Relaxed structures: Zn0.1875Cd0.8125Se/Cd0.5Mg0.5S0.3125Se0.6875 on InP(001)

Each layer is strained to the substrate's lattice, and an alloy is one quasirandom cell.

Bulk Cd0.5Mg0.5S0.3125Se0.6875, strained in its (001) plane (8 Cd, 8 Mg, 5 S and 11 Se atoms), relaxed in r2SCAN+rVV10:
32
Lattice="8.3226 0 0 0 8.3226 0 0 0 12.0213" pbc="T T T"
Mg 0.018 4.163 0.82
Mg 4.152 4.169 0.809
Cd 0.059 8.305 0.836
Mg 4.052 8.316 0.855
Se 2.082 4.147 2.317
Se 6.25 4.224 2.266
Se 6.181 8.286 2.309
S 2.118 0.013 2.367
Mg 2.028 6.295 3.724
Mg 2.083 2.029 3.78
Mg 6.299 6.239 3.831
Cd 6.222 2.112 3.851
S 0.034 6.243 5.146
S 0.077 2.095 5.191
S 4.069 2.141 5.239
Se 4.133 6.171 5.188
Cd 0.034 8.321 6.625
Cd 4.14 0.032 6.657
Mg 4.095 4.105 6.704
Cd 0.095 4.18 6.674
Se 6.214 4.161 8.143
Se 6.258 0.003 8.205
S 2.149 4.213 8.198
Se 2.074 8.267 8.28
Cd 2.108 2.157 9.705
Mg 2.084 6.144 9.711
Cd 6.242 2.097 9.783
Cd 6.207 6.229 9.799
Se 0.036 2.127 11.329
Se 0.066 6.18 11.279
Se 4.064 6.248 11.339
Se 4.148 2.073 11.383

A superlattice of the two layers (30 Cd, 14 Mg, 9 S, 39 Se and 4 Zn atoms), relaxed in r2SCAN:
96
Lattice="8.3226 0 0 0 8.3226 0 0 0 36.6913" pbc="T T T"
Zn 0.022 0.009 0.644
Cd 0.027 4.168 0.601
Cd 4.141 4.111 0.748
Cd 4.163 0.043 0.785
Se 1.934 0.004 2.204
Se 6.407 0.012 2.178
Se 2.03 4.159 2.303
Se 6.296 4.151 2.253
Cd 6.332 6.266 3.826
Cd 1.98 2.051 3.873
Cd 6.347 2.06 3.852
Cd 1.992 6.274 3.866
Se 4.169 2.076 5.336
Se 4.172 6.25 5.336
Se 8.317 2.083 5.62
Se 8.311 6.245 5.598
Cd 4.161 0.002 6.946
Cd 4.162 4.163 6.948
Zn 8.317 4.172 6.97
Zn 8.314 8.318 6.962
Se 1.967 0 8.413
Se 6.348 0 8.418
Se 1.964 4.166 8.438
Se 6.354 4.165 8.442
Cd 1.998 2.068 10.051
Cd 6.316 2.068 10.051
Cd 1.998 6.259 10.055
Cd 6.316 6.259 10.056
Se 4.158 2.084 11.562
Se 4.158 6.242 11.565
Se 8.317 1.978 11.779
Se 8.317 6.352 11.783
Cd 4.158 0.002 13.184
Cd 4.17 4.162 13.179
Zn 8.311 0.006 13.255
Cd 8.31 4.164 13.266
Se 1.985 0.005 14.699
Se 6.324 0.001 14.712
Se 2.111 4.162 14.816
Se 6.208 4.166 14.848
Cd 2.088 2.047 16.378
Cd 6.226 2.037 16.401
Cd 2.08 6.28 16.371
Cd 6.235 6.293 16.41
Se 4.147 2.043 18.036
Se 0.006 2.102 17.991
Se 0.012 6.221 18.003
Se 4.14 6.291 18.026
Mg 0.014 4.153 19.494
Mg 4.143 4.171 19.462
Cd 0.052 0.01 19.593
Mg 4.079 0.002 19.584
Se 6.239 4.215 20.942
Se 2.081 4.147 20.989
S 2.134 0.017 21.089
Se 6.178 8.289 21.061
Mg 2.037 6.28 22.426
Mg 2.091 2.047 22.486
Mg 6.293 6.211 22.531
Cd 6.215 2.133 22.572
S 0.034 6.232 23.844
S 0.083 2.097 23.9
Se 4.132 6.159 23.899
S 4.059 2.149 23.961
Cd 0.027 8.313 25.333
Cd 4.137 0.026 25.369
Mg 4.071 4.106 25.429
Cd 0.082 4.178 25.391
S 2.137 4.213 26.921
Se 6.196 4.151 26.858
Se 6.253 8.322 26.93
Se 2.071 8.271 27
Cd 2.111 2.16 28.44
Mg 2.104 6.146 28.425
Cd 6.223 2.097 28.519
Cd 6.21 6.214 28.521
Se 0.083 6.159 29.987
Se 0.03 2.143 30.055
Se 4.138 2.094 30.142
Se 4.067 6.222 30.072
Cd 0.09 8.297 31.545
Mg 0.025 4.17 31.582
Mg 4.137 4.182 31.625
Mg 4.063 8.299 31.584
Se 6.203 8.259 32.994
S 2.129 0.004 33.094
Se 2.052 4.153 33.134
Se 6.27 4.222 33.057
Mg 2.073 1.991 34.547
Mg 2.014 6.328 34.512
Cd 6.258 2.05 34.57
Mg 6.332 6.275 34.578
S 4.096 2.067 35.929
Se 4.156 6.249 35.901
S 0.071 1.949 35.986
S 0.027 6.384 35.965
